Relaxed structures: P-43m Cu3TaTe4(100) on Fm-3m NaBr(100)

2 cells of Cu3TaTe4(100) on 4 of NaBr(100), with [010] along [001]; the film is strained by −0.3% and −0.3% in the plane and +0.2% along its normal. The learned potential PET-MAD placed the film on the substrate, for up to three pairs of terminations. DFT then relaxed up to 6 Å on each side of the interface, with the rest of the substrate held and the rest of the film rigid, and the same atoms of each slab alone.

The interface (28 Br, 24 Cu, 28 Na, 8 Ta and 32 Te atoms), relaxed in r2SCAN+rVV10:
120
Lattice="4.165 4.165 0 -8.3299 8.3299 0 0 0 56" pbc="T T F"
Br -2.081 6.242 6.61
Br 2.084 6.242 6.61
Br -6.246 10.407 6.61
Br -2.081 10.407 6.61
Na -4.162 4.162 6.739
Na 0.003 4.162 6.739
Na -8.327 8.327 6.739
Na -4.162 8.327 6.739
Na -2.074 2.085 9.601
Br 0 4.162 9.638
Na -6.239 6.25 9.601
Na -2.074 6.25 9.601
Br -4.165 8.327 9.638
Br 0 8.327 9.638
Na -6.239 10.415 9.601
Br -4.165 12.492 9.638
Na 0 0 12.571
Br -2.083 2.083 12.571
Br 2.083 2.083 12.571
Na -4.165 4.165 12.571
Na 0 4.165 12.571
Br -6.247 6.247 12.571
Br -2.083 6.247 12.571
Na -4.165 8.33 12.571
Br 0 0 15.516
Na -2.082 2.082 15.516
Na 2.083 2.083 15.516
Br -4.165 4.165 15.516
Br 0 4.165 15.516
Na -6.247 6.247 15.516
Na -2.083 6.247 15.516
Br -4.165 8.33 15.516
Na 0 0 18.461
Br -2.082 2.082 18.461
Br 2.083 2.083 18.461
Na -4.165 4.165 18.461
Na 0 4.165 18.461
Br -6.247 6.247 18.461
Br -2.083 6.247 18.461
Na -4.165 8.33 18.461
Br 0.026 0.04 21.379
Na 2.115 2.127 21.42
Br -0.024 4.128 21.379
Na -6.217 6.244 21.426
Na 2.051 6.206 21.42
Na -2.113 6.253 21.426
Br 0.012 8.292 21.4
Br -4.176 8.37 21.399
Na -0.21 4.129 24.249
Na -8.118 8.372 24.247
Br -2.114 6.206 24.309
Br -6.216 6.293 24.309
Na -4.085 8.342 24.374
Na -0.081 8.324 24.374
Br 2.108 2.264 24.471
Br 2.059 6.072 24.471
Cu 2.087 4.171 26.276
Te -4.107 4.18 27.54
Te -0.111 4.183 27.548
Te -8.21 8.321 27.547
Te -4.213 8.323 27.54
Cu 0.005 2.087 29.057
Ta 2.087 4.169 29.062
Cu -4.16 6.252 29.078
Cu 0.013 6.279 29.071
Ta -2.077 8.334 29.06
Cu -4.168 10.389 29.07
Te -2.07 2.16 30.596
Te -2.072 6.172 30.604
Te -6.248 6.332 30.603
Te -6.25 10.344 30.596
Cu 2.081 4.17 32.018
Cu -2.084 8.335 32.018
Te -4.082 4.165 33.443
Te -0.082 4.172 33.444
Te -8.247 8.33 33.443
Te -4.247 8.337 33.444
Cu 0.001 2.086 34.976
Ta 2.084 4.166 34.974
Cu -4.164 6.25 34.976
Cu -0.002 6.251 34.978
Ta -2.081 8.331 34.974
Cu -4.167 10.416 34.978
Te -2.087 2.162 36.507
Te -2.082 6.173 36.511
Te -6.252 6.327 36.507
Te -6.247 10.338 36.511
Cu 2.081 4.17 37.935
Cu -2.084 8.335 37.935
Te -4.082 4.165 39.36
Te -0.082 4.172 39.362
Te -8.247 8.33 39.36
Te -4.247 8.337 39.362
Cu 0.001 2.086 40.894
Ta 2.084 4.166 40.891
Cu -4.164 6.25 40.894
Cu -0.002 6.251 40.896
Ta -2.081 8.331 40.891
Cu -4.167 10.416 40.896
Te -2.087 2.162 42.425
Te -2.082 6.173 42.428
Te -6.252 6.327 42.425
Te -6.247 10.338 42.428
Cu 2.081 4.17 43.853
Cu -2.084 8.335 43.853
Te -4.08 4.174 45.26
Te -0.082 4.174 45.276
Te -8.25 8.327 45.274
Te -4.25 8.325 45.264
Cu 0.001 2.084 46.819
Ta 2.083 4.165 46.833
Cu -4.161 6.249 46.808
Cu 0.051 6.273 46.811
Ta -2.081 8.331 46.768
Cu -4.214 10.394 46.812
Te -2.066 6.11 48.333
Te -6.264 6.391 48.327
Te -2.071 2.115 48.379
Te -6.261 10.381 48.379
Cu -2.094 8.334 49.403

The strained slab of P-43m Cu3TaTe4(100) alone (24 Cu, 8 Ta and 32 Te atoms), relaxed in r2SCAN+rVV10:
64
Lattice="4.165 4.165 0 -8.3299 8.3299 0 0 0 36" pbc="T T F"
Cu 2.079 4.159 6.535
Te -4.134 4.183 7.552
Te -0.144 4.19 7.608
Te -8.19 8.317 7.602
Te -4.198 8.325 7.554
Cu -0.002 2.087 9.124
Cu -4.165 6.255 9.113
Cu 0.021 6.307 9.126
Ta -2.084 8.336 9.098
Cu -4.187 10.366 9.126
Ta 2.081 4.172 9.164
Te -2.077 2.174 10.672
Te -2.079 6.173 10.657
Te -6.254 6.333 10.66
Te -6.259 10.333 10.67
Cu 2.083 4.17 12.081
Cu -2.082 8.335 12.081
Te -4.081 4.165 13.505
Te -0.08 4.172 13.507
Te -8.245 8.33 13.505
Te -4.245 8.337 13.507
Cu 0.002 2.086 15.039
Ta 2.086 4.166 15.037
Cu -4.162 6.25 15.039
Cu -0.001 6.251 15.041
Ta -2.079 8.331 15.037
Cu -4.165 10.416 15.041
Te -2.085 2.162 16.57
Te -2.08 6.173 16.574
Te -6.25 6.327 16.57
Te -6.245 10.338 16.574
Cu 2.083 4.17 17.998
Cu -2.082 8.335 17.998
Te -4.081 4.165 19.423
Te -0.08 4.172 19.425
Te -8.245 8.33 19.423
Te -4.245 8.337 19.425
Cu 0.002 2.086 20.957
Ta 2.086 4.166 20.954
Cu -4.162 6.25 20.957
Cu -0.001 6.251 20.959
Ta -2.079 8.331 20.954
Cu -4.165 10.416 20.959
Te -2.085 2.162 22.487
Te -2.08 6.173 22.491
Te -6.25 6.327 22.487
Te -6.245 10.338 22.491
Cu 2.083 4.17 23.916
Cu -2.082 8.335 23.916
Te -4.079 4.174 25.323
Te -0.081 4.174 25.338
Te -8.248 8.327 25.336
Te -4.248 8.325 25.327
Ta -2.079 8.331 26.831
Cu 0.003 2.084 26.882
Ta 2.085 4.165 26.896
Cu -4.159 6.249 26.871
Cu 0.053 6.273 26.874
Cu -4.212 10.394 26.874
Te -2.069 2.115 28.442
Te -2.064 6.11 28.395
Te -6.262 6.391 28.39
Te -6.259 10.381 28.442
Cu -2.092 8.334 29.465
